Relaxed surfaces of LaMo6S8 (R-3)

Miller indices refer to the conventional cell with roughly a = 9.2 Å, c = 11.6 Å. A slab's termination, or an adsorbate's site, needn't be the most stable one. Unless it was free, the lattice is the bulk crystal's, which may come from another functional.

A (11-20) slab (3 La, 18 Mo and 24 S atoms), relaxed in r2SCAN:
45
Lattice="6.56 0 0 0.2176 9.3513 0 0 0 30.5438" pbc="T T F"
S 4.14 5.258 7.746
S 0.99 5.054 8.854
Mo 2.972 3.652 9.089
S 4.996 2.299 9.469
Mo 3.013 6.171 9.662
Mo 5.174 4.736 9.922
S 5.076 7.132 10.446
S 1.762 2.168 10.527
La 6.384 0.128 11.053
Mo 1.687 4.549 11.212
Mo 3.824 3.037 11.505
S 1.88 7.044 11.656
Mo 3.978 5.675 12.088
S 5.873 4.126 12.318
S 4.043 0.657 12.454
S 2.631 4.088 13.458
S 0.83 0.606 13.638
Mo 2.941 8.401 13.724
S 5.052 7.039 14.045
Mo 2.908 1.653 14.45
Mo 5.035 0.096 14.613
S 1.76 6.955 15.223
S 5.018 2.397 15.321
La 0.109 4.676 15.272
Mo 1.743 9.256 15.931
Mo 3.869 7.699 16.094
S 1.726 2.313 16.499
Mo 3.836 0.95 16.82
S 5.948 8.745 16.906
S 4.146 5.263 17.086
S 2.735 8.694 18.09
S 0.905 5.225 18.226
Mo 2.8 3.676 18.456
S 4.898 2.308 18.888
Mo 2.954 6.315 19.039
Mo 5.09 4.802 19.332
La 0.393 9.224 19.491
S 5.015 7.183 20.017
S 1.702 2.219 20.098
Mo 1.604 4.616 20.622
Mo 3.765 3.18 20.881
S 1.782 7.052 21.075
Mo 3.805 5.699 21.455
S 5.787 4.297 21.69
S 2.638 4.093 22.798

A (10-11) slab (4 La, 24 Mo and 32 S atoms), relaxed in r2SCAN:
60
Lattice="9.1999 0 0 0 9.3538 0 0 0 28.7564" pbc="T T F"
S 6.077 0.693 8.524
La 8.757 9.284 8.531
S 1.461 5.471 8.605
S 0.005 2.488 9.217
S 4.418 7.117 9.257
Mo 3.868 0.077 9.354
Mo 8.484 4.741 9.393
S 3.381 2.456 9.547
S 7.825 7.02 9.591
S 6.33 4.093 10.276
S 1.688 8.872 10.282
Mo 1.476 3.913 10.506
Mo 5.981 8.499 10.516
Mo 5.415 1.757 10.693
Mo 0.761 6.442 10.729
Mo 3.665 7.85 11.449
Mo 8.304 3.141 11.46
Mo 3.048 1.112 11.628
Mo 7.577 5.688 11.685
S 7.434 0.688 11.83
S 2.78 5.46 11.88
S 1.143 2.494 12.645
S 5.684 7.168 12.646
S 4.592 2.519 12.804
S 9.088 7.171 12.848
Mo 5.238 0.225 12.862
Mo 0.61 4.884 12.871
S 7.476 4.161 13.569
S 2.917 8.929 13.566
La 0.052 0.196 14.303
La 4.548 4.787 14.453
S 6.324 0.821 15.187
S 1.683 5.407 15.19
Mo 3.99 0.098 15.885
Mo 8.562 4.758 15.894
S 4.712 7.165 15.909
S 0.008 2.463 15.952
S 3.457 2.488 16.111
S 8.116 7.168 16.111
S 6.366 4.294 16.927
S 1.82 8.876 16.876
Mo 1.552 3.871 17.129
Mo 6.222 8.648 17.071
Mo 5.496 1.842 17.296
Mo 0.935 6.486 17.307
Mo 3.838 7.894 18.028
Mo 8.385 3.225 18.063
Mo 7.819 5.837 18.24
Mo 3.123 1.069 18.25
S 7.47 0.889 18.48
S 2.912 5.464 18.475
S 1.219 2.526 19.21
S 5.975 7.316 19.165
Mo 5.316 0.242 19.364
Mo 0.732 4.905 19.402
S 4.595 2.494 19.54
S 0.182 7.219 19.499
S 7.723 4.289 20.233
La 5.043 5.052 20.226
S 3.139 8.865 20.152

A (01-12) slab (3 La, 18 Mo and 24 S atoms), relaxed in r2SCAN:
45
Lattice="6.56 0 0 0 9.1999 0 0 0 29.7679" pbc="T T F"
S 4.772 9.166 7.722
S 1.554 8.01 7.89
Mo 2.706 0.836 8.634
Mo 3.558 7.718 9.183
S 0.64 1.715 9.63
S 3.874 2.858 9.583
Mo 4.849 0.642 10.053
Mo 1.308 8.539 10.264
La 0.026 4.449 10.425
S 5.525 7.43 10.6
S 2.265 6.314 10.75
Mo 2.569 1.519 11.192
Mo 3.483 8.304 11.783
S 4.671 1.136 12.489
S 4.765 4.582 12.467
S 1.485 3.41 12.607
S 1.37 9.182 12.575
Mo 2.665 5.46 13.249
Mo 3.61 3.061 13.933
S 3.868 7.448 14.231
S 0.609 6.294 14.325
Mo 4.819 5.253 14.773
La 6.342 0 14.884
Mo 1.306 3.947 14.995
S 5.515 2.906 15.443
S 2.257 1.752 15.537
Mo 2.515 6.139 15.835
Mo 3.46 3.74 16.519
S 4.755 0.018 17.192
S 4.639 5.789 17.161
S 1.359 4.618 17.301
S 1.454 8.064 17.279
Mo 2.642 0.896 17.985
Mo 3.556 7.681 18.576
S 3.86 2.886 19.018
S 0.6 1.77 19.168
La 6.099 4.751 19.343
Mo 4.817 0.661 19.504
Mo 1.275 8.558 19.715
S 5.485 7.485 20.138
S 2.251 6.342 20.185
Mo 2.567 1.482 20.585
Mo 3.418 8.363 21.134
S 4.571 1.19 21.878
S 1.353 0.034 22.046

A (21-31) slab (4 La, 24 Mo and 32 S atoms), relaxed in r2SCAN with the first 27 atoms held:
60
Lattice="6.56 0 0 0.3264 14.7619 0 0 0 29.4248" pbc="T T F"
Mo 3.938 4.884 12.091
S 1.834 6.293 12.167
S 1.875 11.059 12.511
Mo 5.373 13.612 12.656
Mo 2.907 0.389 12.94
S 2.568 2.979 12.863
S 4.319 8.916 13.648
Mo 3.979 11.506 13.571
Mo 1.84 13.045 13.854
S 5.011 0.836 14
S 5.053 5.602 14.344
Mo 2.948 7.011 14.419
La 0.109 3.009 14.712
S 1.053 8.524 14.738
S 6.051 12.257 14.687
Mo 4.156 13.77 15.005
S 1.725 0.417 15.081
S 1.767 5.183 15.425
Mo 5.264 7.736 15.57
S 2.785 11.865 15.777
Mo 3.125 9.274 15.854
Mo 3.871 5.63 16.485
S 4.21 3.04 16.562
Mo 1.731 7.169 16.768
S 5.229 9.722 16.914
Mo 2.84 1.135 17.333
S 5.27 14.487 17.258
S 4.136 6.079 7.886
S 4.924 2.728 8.374
Mo 2.919 4.128 8.582
S 0.943 5.502 8.864
La 6.257 0.543 9.412
S 1.788 2.177 9.362
Mo 5.149 4.809 9.724
Mo 2.982 6.223 10.008
Mo 3.785 2.656 10.613
S 3.997 0.045 10.759
Mo 1.641 4.162 10.877
S 5.056 6.826 11.052
S 5.155 11.502 11.361
Mo 3.11 12.871 11.563
S 5.857 3.373 11.731
S 1.164 14.321 11.802
La 6.64 8.862 12.168
La 0.482 11.877 17.293
S 0.946 2.666 17.639
S 5.935 6.462 17.592
Mo 4.003 7.872 17.861
S 1.959 9.292 18.031
S 2.076 13.946 18.426
Mo 5.168 1.911 18.502
S 2.682 6.005 18.66
Mo 3.016 3.472 18.781
Mo 4.159 14.604 19.44
Mo 1.629 1.275 19.699
S 5.119 3.917 19.798
S 5.849 0.617 20.521
Mo 3.871 2.041 20.746
S 1.778 3.374 20.811
S 2.643 0.039 21.503
